Relaxed point defects in CoAs3 (Im-3)

Each is one defect in a periodic cell, named by the atoms that it adds and removes. Nearby atoms may have rearranged, and its site needn't be the most stable one. Unless it was free, the lattice is the bulk crystal's, which may come from another functional.

One interstitial Br atom (As48BrCo16, charge -1), relaxed in r2SCAN:
65
Lattice="-8.2001 -8.2001 0 -8.2001 0 -8.2001 0 -8.2001 -8.2001" pbc="T T T"
As -12.298 -13.537 -15.102
As -12.304 -11.064 -15.114
Co -14.34 -14.336 -14.344
Co -10.265 -10.259 -14.345
As -8.202 -9.432 -13.587
As -8.201 -6.952 -13.574
As -15.099 -12.299 -13.537
As -9.498 -12.301 -13.541
As -13.534 -15.101 -12.314
As -11.063 -15.102 -12.32
As -13.536 -9.502 -12.3
As -11.066 -9.499 -12.293
As -15.099 -12.304 -11.074
As -9.498 -12.299 -11.073
As -8.202 -9.439 -11.002
As -8.201 -6.969 -11.003
Co -10.262 -14.341 -10.268
Co -14.339 -10.266 -10.268
Co -10.251 -10.254 -10.257
Co -6.154 -10.253 -10.256
Co -10.253 -6.152 -10.257
Co -6.148 -6.152 -10.259
As -12.303 -13.538 -9.5
As -12.298 -11.066 -9.51
As -13.572 -8.203 -9.443
As -10.996 -8.202 -9.437
As -5.405 -8.202 -9.437
As -2.829 -8.201 -9.443
As -9.439 -13.572 -8.2
As -6.962 -13.573 -8.199
As -9.435 -10.998 -8.213
As -6.967 -10.998 -8.212
As -9.435 -5.403 -8.201
As -6.965 -5.404 -8.201
As -9.44 -2.828 -8.212
As -6.963 -2.829 -8.214
As -13.573 -8.199 -6.969
As -10.998 -8.198 -6.975
As -5.405 -8.202 -6.974
As -2.829 -8.198 -6.969
As -4.105 -5.337 -6.901
As -4.098 -2.863 -6.911
Co -6.148 -10.252 -6.155
Co -10.253 -10.247 -6.158
Co -6.153 -6.15 -6.156
Co -10.249 -6.146 -6.156
Co -2.061 -6.134 -6.145
Co -6.14 -2.059 -6.147
As -8.2 -9.433 -5.409
As -8.202 -6.962 -5.411
As -6.9 -4.103 -5.339
As -1.305 -4.095 -5.338
As -5.336 -6.901 -4.119
As -2.866 -6.898 -4.113
As -5.338 -1.302 -4.093
As -2.866 -1.303 -4.1
As -6.901 -4.1 -2.873
As -1.304 -4.103 -2.873
As -8.2 -9.45 -2.838
As -8.199 -6.969 -2.826
Co -6.136 -6.142 -2.066
Co -2.062 -2.065 -2.067
As -4.097 -5.337 -1.299
As -4.105 -2.864 -1.312
Br -8.201 -8.2 -0.006

One interstitial Br atom (As48BrCo16, charge +1), relaxed in r2SCAN:
65
Lattice="-8.2001 -8.2001 0 -8.2001 0 -8.2001 0 -8.2001 -8.2001" pbc="T T T"
As -12.34 -11.084 -15.06
Co -10.306 -10.259 -14.355
Co -14.345 -14.409 -14.314
As -8.293 -9.444 -13.612
As -8.284 -6.947 -13.618
As -9.577 -12.303 -13.54
Br -5.704 -8.225 -12.784
As -11.064 -15.036 -12.301
As -13.562 -9.492 -12.322
As -11.093 -9.493 -12.298
As -13.108 -13.723 -12.233
As -9.564 -12.309 -11.074
As -7.008 -12.36 -11.04
As -8.191 -9.457 -11.018
As -8.191 -6.947 -11.026
As -7.024 -4.035 -11.047
Co -10.258 -10.252 -10.271
Co -6.153 -10.333 -10.253
Co -14.375 -10.231 -10.261
Co -10.265 -6.15 -10.266
Co -6.165 -6.063 -10.264
Co -10.24 -14.354 -10.232
As -13.585 -8.201 -9.581
As -5.409 -8.192 -9.559
As -12.316 -11.062 -9.537
As -10.969 -8.204 -9.475
As -12.307 -13.524 -9.435
As -4.103 -11.062 -9.424
As -2.824 -8.193 -9.45
As -9.452 -13.605 -8.174
As -6.97 -13.617 -8.181
As -9.438 -11.012 -8.229
As -6.972 -11.014 -8.211
As -9.437 -5.391 -8.209
As -6.974 -5.368 -8.194
As -9.448 -2.792 -8.195
As -6.968 -2.775 -8.198
As -13.533 -8.192 -7.163
As -10.967 -8.199 -7.002
As -5.451 -8.191 -7.039
As -2.856 -8.194 -6.982
As -12.292 -11.027 -6.949
As -12.294 -5.368 -6.935
As -4.142 -5.305 -6.849
Co -6.177 -10.255 -6.161
Co -10.235 -10.228 -6.176
Co -10.246 -6.163 -6.17
Co -6.186 -6.133 -6.162
Co -2.104 -6.136 -6.151
Co -6.149 -1.974 -6.106
As -8.208 -9.426 -5.4
As -8.215 -6.959 -5.41
As -6.992 -12.275 -5.331
As -7.003 -4.116 -5.331
As -1.375 -4.092 -5.335
As -5.362 -6.899 -4.139
As -2.894 -6.906 -4.114
As -2.856 -1.363 -4.092
As -4.913 -2.676 -4.024
As -1.376 -4.095 -2.866
As -8.223 -9.431 -2.796
As -8.217 -6.97 -2.805
Co -6.168 -6.169 -2.064
Co -2.052 -2.043 -2.034
As -4.116 -5.33 -1.327

One interstitial Br atom (As48BrCo16, atomic moments summing to 1 μB), loosely relaxed in r2SCAN:
65
Lattice="-8.2001 -8.2001 0 -8.2001 0 -8.2001 0 -8.2001 -8.2001" pbc="T T T"
As -12.336 -11.082 -15.061
Co -14.35 -14.367 -14.341
Co -10.301 -10.256 -14.348
As -8.274 -9.442 -13.609
As -8.263 -6.944 -13.616
As -9.58 -12.306 -13.537
Br -5.673 -8.23 -12.748
As -11.062 -15.035 -12.292
As -13.558 -9.493 -12.322
As -11.087 -9.486 -12.3
As -13.134 -13.776 -12.235
As -9.56 -12.302 -11.072
As -7.015 -4.043 -11.053
As -8.181 -9.455 -11.012
As -8.178 -6.944 -11.021
Co -14.375 -10.239 -10.272
Co -10.258 -10.245 -10.272
Co -10.257 -6.143 -10.268
Co -10.236 -14.349 -10.228
Co -6.155 -10.339 -10.239
Co -6.164 -6.056 -10.245
As -13.575 -8.203 -9.572
As -5.409 -8.195 -9.555
As -12.314 -11.06 -9.54
As -10.977 -8.196 -9.476
As -12.304 -13.522 -9.431
As -4.101 -11.057 -9.422
As -2.819 -8.189 -9.445
As -9.447 -13.599 -8.174
As -6.972 -13.605 -8.194
As -9.443 -11.002 -8.226
As -6.978 -11.011 -8.208
As -9.442 -5.393 -8.203
As -6.979 -5.386 -8.192
As -9.447 -2.794 -8.191
As -6.974 -2.796 -8.214
As -13.582 -8.198 -7.156
As -12.303 -11.035 -6.952
As -11.002 -8.201 -6.999
As -5.446 -8.191 -7.037
As -2.846 -8.194 -6.978
As -12.301 -5.364 -6.945
As -4.138 -5.31 -6.852
Co -10.247 -10.23 -6.17
Co -6.176 -10.249 -6.16
Co -10.256 -6.167 -6.167
Co -6.186 -6.139 -6.16
Co -2.097 -6.139 -6.147
Co -6.169 -2.029 -6.146
As -8.212 -9.426 -5.405
As -8.218 -6.96 -5.412
As -6.991 -12.268 -5.344
As -7.009 -4.124 -5.344
As -1.37 -4.09 -5.334
As -5.356 -6.904 -4.14
As -2.885 -6.905 -4.112
As -2.856 -1.365 -4.084
As -4.936 -2.633 -4.028
As -7.001 -4.158 -2.85
As -1.369 -4.087 -2.867
As -8.22 -9.429 -2.796
As -8.212 -6.967 -2.804
Co -6.163 -6.164 -2.074
Co -2.046 -2.037 -2.026
As -4.112 -5.327 -1.332
